Relaxed surfaces of C3Ti4Au4 (R-3m)

Miller indices refer to the conventional cell with roughly a = 3.1 Å, c = 55.2 Å. A slab's termination, or an adsorbate's site, needn't be the most stable one. Unless it was free, the lattice is the bulk crystal's, which may come from another functional.

A (0001) slab (4 Au, 3 C and 4 Ti atoms), relaxed in r2SCAN:
11
Lattice="3.0749 0 0 -1.5374 2.6629 0 0 0 30.8008" pbc="T T F"
Au 0 0 7.363
Au 1.537 0.888 9.666
Ti 0 1.775 11.787
C 0 0 12.855
Ti 1.537 0.888 14.2
C 0 1.775 15.4
Ti 0 0 16.601
C 1.537 0.888 17.946
Ti 0 1.775 19.013
Au 0 0 21.135
Au 1.537 0.888 23.438

A (0001) slab with F added as an adsorbate (16 Au, 12 C, 1 F and 16 Ti atoms), relaxed in r2SCAN with the first 24 atoms held:
45
Lattice="6.1497 0 0 -3.0749 5.3258 0 0 0 30.8008" pbc="T T F"
Au 0 0 6.113
Au 3.075 0 6.113
Au -1.537 2.663 6.113
Au 1.537 2.663 6.113
Au 1.537 0.888 8.416
Au 4.612 0.888 8.416
Au 0 3.551 8.416
Au 3.075 3.551 8.416
Ti 0 1.775 10.537
Ti 3.075 1.775 10.537
Ti -1.537 4.438 10.537
Ti 1.537 4.438 10.537
C 0 0 11.605
C 3.075 0 11.605
C -1.537 2.663 11.605
C 1.537 2.663 11.605
Ti 1.537 0.888 12.95
Ti 4.612 0.888 12.95
Ti 0 3.551 12.95
Ti 3.075 3.551 12.95
C 0 1.775 14.15
C 3.075 1.775 14.15
C -1.537 4.438 14.15
C 1.537 4.438 14.15
Ti 1.537 2.663 15.349
Ti 0 0 15.352
Ti 3.075 0 15.352
Ti -1.537 2.663 15.352
C 1.537 0.888 16.695
C 4.612 0.888 16.698
C 0.001 3.55 16.695
C 3.074 3.55 16.695
Ti 0.005 1.778 17.762
Ti 3.07 1.778 17.762
Ti -1.537 4.438 17.769
Ti 1.537 4.433 17.762
Au -1.537 2.674 19.9
Au 1.537 2.663 19.861
Au -3.066 5.321 19.9
Au -0.009 5.321 19.9
Au 4.612 0.888 22.148
Au 1.537 1.067 22.211
Au 0.155 3.461 22.211
Au 2.92 3.461 22.211
F -1.537 4.438 23.441

A (0001) slab with F added as an adsorbate (16 Au, 12 C, 1 F and 16 Ti atoms), relaxed in r2SCAN with the first 24 atoms held:
45
Lattice="6.1497 0 0 -3.0749 5.3258 0 0 0 30.8008" pbc="T T F"
Au 0 0 6.113
Au 3.075 0 6.113
Au -1.537 2.663 6.113
Au 1.537 2.663 6.113
Au 1.537 0.888 8.416
Au 4.612 0.888 8.416
Au 0 3.551 8.416
Au 3.075 3.551 8.416
Ti 0 1.775 10.537
Ti 3.075 1.775 10.537
Ti -1.537 4.438 10.537
Ti 1.537 4.438 10.537
C 0 0 11.605
C 3.075 0 11.605
C -1.537 2.663 11.605
C 1.537 2.663 11.605
Ti 1.537 0.888 12.95
Ti 4.612 0.888 12.95
Ti 0 3.551 12.95
Ti 3.075 3.551 12.95
C 0 1.775 14.15
C 3.075 1.775 14.15
C -1.537 4.438 14.15
C 1.537 4.438 14.15
Ti 0 0 15.352
Ti 3.075 0 15.351
Ti -1.538 2.663 15.351
Ti 1.538 2.663 15.351
C 1.536 0.887 16.695
C 4.614 0.887 16.695
C 0 3.551 16.694
C 3.075 3.552 16.695
Ti 0 1.777 17.764
Ti 3.075 1.775 17.761
Ti -1.536 4.437 17.764
Ti 1.536 4.437 17.764
Au 0 0 19.921
Au 3.075 0.007 19.873
Au 1.543 2.66 19.873
Au 4.607 2.66 19.873
Au 1.678 0.969 22.213
Au 4.471 0.969 22.213
Au 3.075 3.388 22.213
Au 0 3.551 22.152
F 0 0 23.52
